Relaxed structures: Ag2B2TeS2Se

Biaxial strain was applied to Ag2B2TeS2Se in the (001) plane. Positive strain is tensile. Indices refer to the conventional cell of the ordered crystal (C2). The atoms and the rest of the lattice relaxed, so that the only stress is the imposed one.

Ag2B2TeS2Se (C2), relaxed in r2SCAN:
{"group": "C2", "cell": {"a": 10.296, "b": 5.469, "c": 6.141, "beta": 120.99}, "sites": [["Ag", "4c", 0.1635, 0.0578, 0.4308], ["B", "4c", 0.1383, 0.4884, 0.8998], ["S", "4c", 0.2326, 0.7539, 0.1317], ["Se", "2a", 0, 0.3, 0], ["Te", "2b", 0, 0.6782, 0.5]]}

Ag2B2TeS2Se (C2), +1.2% biaxial strain in the (001) plane, relaxed in r2SCAN:
{"group": "C2", "cell": {"a": 10.419, "b": 5.535, "c": 6.099, "beta": 121.37}, "sites": [["Ag", "4c", 0.1606, 0.0507, 0.4235], ["B", "4c", 0.1386, 0.491, 0.8995], ["S", "4c", 0.2369, 0.7533, 0.1362], ["Se", "2a", 0, 0.3074, 0], ["Te", "2b", 0, 0.6812, 0.5]]}

Ag2B2TeS2Se (C2), +1.2% biaxial strain in the (001) plane, relaxed in PBEsol:
{"group": "C2", "cell": {"a": 10.339, "b": 5.448, "c": 6.008, "beta": 121.1}, "sites": [["Ag", "4c", 0.1646, 0.0526, 0.427], ["B", "4c", 0.1376, 0.4897, 0.8986], ["S", "4c", 0.2353, 0.7545, 0.1379], ["Se", "2a", 0, 0.3002, 0], ["Te", "2b", 0, 0.6846, 0.5]]}

Ag2B2TeS2Se (C2), +2.4% biaxial strain in the (001) plane, relaxed in r2SCAN:
{"group": "C2", "cell": {"a": 10.542, "b": 5.6, "c": 6.058, "beta": 121.81}, "sites": [["Ag", "4c", 0.1575, 0.0422, 0.4138], ["B", "4c", 0.139, 0.4941, 0.8995], ["S", "4c", 0.242, 0.7527, 0.1415], ["Se", "2a", 0, 0.3156, 0], ["Te", "2b", 0, 0.6849, 0.5]]}

Ag2B2TeS2Se (C2), +2.4% biaxial strain in the (001) plane, relaxed in PBEsol:
{"group": "C2", "cell": {"a": 10.462, "b": 5.512, "c": 5.961, "beta": 121.43}, "sites": [["Ag", "4c", 0.1614, 0.0443, 0.418], ["B", "4c", 0.1381, 0.4928, 0.8987], ["S", "4c", 0.2404, 0.7538, 0.1434], ["Se", "2a", 0, 0.3084, 0], ["Te", "2b", 0, 0.6884, 0.5]]}

Ag2B2TeS2Se (C2), +3.6% biaxial strain in the (001) plane, relaxed in r2SCAN:
{"group": "C2", "cell": {"a": 10.665, "b": 5.666, "c": 6.02, "beta": 122.44}, "sites": [["Ag", "4c", 0.1545, 0.0307, 0.3991], ["B", "4c", 0.1396, 0.4983, 0.8996], ["S", "4c", 0.2488, 0.7519, 0.1487], ["Se", "2a", 0, 0.3258, 0], ["Te", "2b", 0, 0.6908, 0.5]]}

Ag2B2TeS2Se (C2), +3.6% biaxial strain in the (001) plane, relaxed in PBEsol:
{"group": "C2", "cell": {"a": 10.585, "b": 5.577, "c": 5.915, "beta": 121.86}, "sites": [["Ag", "4c", 0.1581, 0.0343, 0.406], ["B", "4c", 0.1387, 0.4965, 0.8992], ["S", "4c", 0.2464, 0.753, 0.15], ["Se", "2a", 0, 0.3176, 0], ["Te", "2b", 0, 0.6931, 0.5]]}

Ag2B2TeS2Se (C2), +3.6% biaxial strain in the (001) plane, other dimensions held, relaxed in r2SCAN:
{"group": "C2", "cell": {"a": 10.666, "b": 5.666, "c": 6.201, "beta": 121.89}, "sites": [["Ag", "4c", 0.1546, 0.0459, 0.4151], ["B", "4c", 0.14, 0.4933, 0.9007], ["S", "4c", 0.242, 0.751, 0.1386], ["Se", "2a", 0, 0.317, 0], ["Te", "2b", 0, 0.6812, 0.5]]}

Ag2B2TeS2Se (C2), +3.6% biaxial strain in the (001) plane, other dimensions held, relaxed in PBEsol:
{"group": "C2", "cell": {"a": 10.584, "b": 5.577, "c": 6.113, "beta": 121.72}, "sites": [["Ag", "4c", 0.1602, 0.0474, 0.4187], ["B", "4c", 0.1388, 0.4923, 0.8994], ["S", "4c", 0.2413, 0.7514, 0.1416], ["Se", "2a", 0, 0.3103, 0], ["Te", "2b", 0, 0.6858, 0.5]]}
